Relaxed surfaces of CuCd2GaTe4 (I-42m)

Miller indices refer to the conventional cell with roughly a = 6.2 Å, c = 12.5 Å. A slab's termination, or an adsorbate's site, needn't be the most stable one. Unless it was free, the lattice is the bulk crystal's, which may come from another functional.

A (110) slab (6 Cd, 3 Cu, 3 Ga and 12 Te atoms), relaxed in r2SCAN with the first 8 atoms held:
24
Lattice="7.747 0 0 -2.6936 7.2637 0 0 0 25.4726" pbc="T T F"
Cd 3.874 0 11.646
Te 3.701 2.815 11.614
Cd -1.347 3.632 11.646
Te -1.519 6.447 11.678
Cu 0 0 13.858
Te 0.071 2.607 13.858
Ga 2.527 3.632 13.858
Te 2.634 6.291 13.858
Te 3.526 2.937 6.941
Te -1.589 6.495 7.212
Cd 3.586 0.382 7.817
Cd 5.943 3.768 7.817
Cu 2.671 3.532 9.303
Ga 7.729 0.013 9.44
Te 0.15 2.671 9.434
Te 2.601 6.194 9.434
Te 3.744 2.785 16.049
Te -1.452 6.4 15.962
Cd -1.273 3.574 16.186
Cd 1.26 7.214 16.186
Ga 7.409 0.235 17.709
Cu 2.147 3.896 17.694
Te 0.053 2.67 18.512
Te 2.569 6.285 18.512

A (102) slab (10 Cd, 5 Cu, 5 Ga and 20 Te atoms), relaxed in r2SCAN:
40
Lattice="6.2569 0 0 0 17.8427 0 0 0 23.556" pbc="T T F"
Te 1.664 13.226 6.935
Te 1.694 4.268 7.13
Te 1.443 0.111 7.24
Te 1.371 9.027 7.247
Cd 2.767 15.552 7.828
Cd 2.765 6.755 7.885
Cu 2.7 11.115 7.854
Ga 2.814 2.106 8.015
Te 4.765 11.098 9.34
Cd 0.262 13.35 9.325
Cd 0.091 4.465 9.493
Ga 0.078 8.981 9.513
Cu 0.206 17.772 9.523
Te 4.859 2.046 9.576
Te 4.879 15.711 9.631
Te 4.795 6.797 9.736
Cd 3.207 11.228 11.647
Te 1.656 8.856 11.687
Te 1.645 17.739 11.703
Cu 3.169 6.727 11.778
Ga 3.318 15.649 11.778
Cd 3.207 2.227 11.909
Te 1.656 4.598 11.869
Te 1.645 13.558 11.853
Te 4.795 6.658 13.82
Te 4.879 15.586 13.925
Ga 0.078 4.473 14.043
Te 4.859 11.409 13.98
Cu 0.206 13.525 14.033
Cd 0.091 8.989 14.063
Cd 0.262 0.104 14.231
Te 4.765 2.357 14.217
Ga 2.814 11.348 15.541
Cu 2.7 2.339 15.702
Cd 2.765 6.7 15.671
Cd 2.767 15.745 15.728
Te 1.371 4.428 16.309
Te 1.443 13.343 16.316
Te 1.694 9.187 16.426
Te 1.664 0.228 16.621

A (101) slab (12 Cd, 6 Cu, 6 Ga and 24 Te atoms), relaxed in r2SCAN:
48
Lattice="6.2569 0 0 0 14.1745 0 0 0 31.223" pbc="T T F"
Te 1.117 5.039 7.649
Te 4.432 12.112 7.784
Cu 6.231 13.635 8.352
Cd 2.854 3.507 8.958
Te 4.692 7.682 9.05
Cd 5.917 10.15 9.087
Te 1.842 0.744 9.237
Ga 0.079 5.781 9.876
Ga 3.231 12.795 10.03
Te 4.768 3.787 10.875
Te 1.649 10.819 10.875
Cd 0.064 1.461 11.338
Cd 3.246 8.484 11.312
Te 1.631 6.289 12.001
Te 4.815 13.37 12.076
Cu 3.159 4.338 12.836
Cu 0.061 11.389 12.858
Te 1.608 2.373 13.549
Te 4.745 9.434 13.537
Cd 3.161 0.106 14.185
Cd 0.049 7.165 14.16
Te 1.596 12.025 14.848
Te 4.702 4.945 14.85
Ga 0.036 2.96 15.619
Ga 3.165 10.016 15.604
Te 4.724 0.951 16.375
Te 1.573 8.031 16.373
Cd 0.032 12.87 17.038
Cd 3.178 5.811 17.063
Te 1.617 3.542 17.686
Te 4.736 10.603 17.674
Cu 3.189 1.587 18.365
Cu 0.031 8.638 18.387
Te 1.687 13.781 19.147
Te 4.759 6.687 19.222
Cd 0.117 4.492 19.911
Cd 3.192 11.515 19.885
Te 4.778 2.157 20.348
Te 1.639 9.189 20.348
Ga 0.103 0.181 21.193
Ga 3.207 7.195 21.347
Te 4.971 12.232 21.986
Cd 2.788 2.826 22.136
Te 1.564 5.294 22.173
Cd 5.983 9.469 22.265
Cu 3.102 13.516 22.871
Te 1.303 0.864 23.439
Te 4.245 7.937 23.574

A (001) slab (4 Cd, 2 Cu, 2 Ga and 8 Te atoms), relaxed in r2SCAN:
16
Lattice="6.2569 0 0 0 6.2569 0 0 0 27.0988" pbc="T T F"
Cd 0 3.128 8.646
Te 4.451 1.245 8.851
Te 1.806 5.012 8.851
Cu 3.128 3.128 10.221
Ga 0 0 10.411
Te 1.557 1.671 11.802
Te 4.7 4.586 11.802
Cd 3.128 0 13.434
Cd 0 3.128 13.665
Te 4.686 1.457 15.297
Te 1.571 4.8 15.297
Ga 3.128 3.128 16.688
Cu 0 0 16.877
Te 1.323 1.883 18.248
Te 4.934 4.373 18.248
Cd 3.128 0 18.453
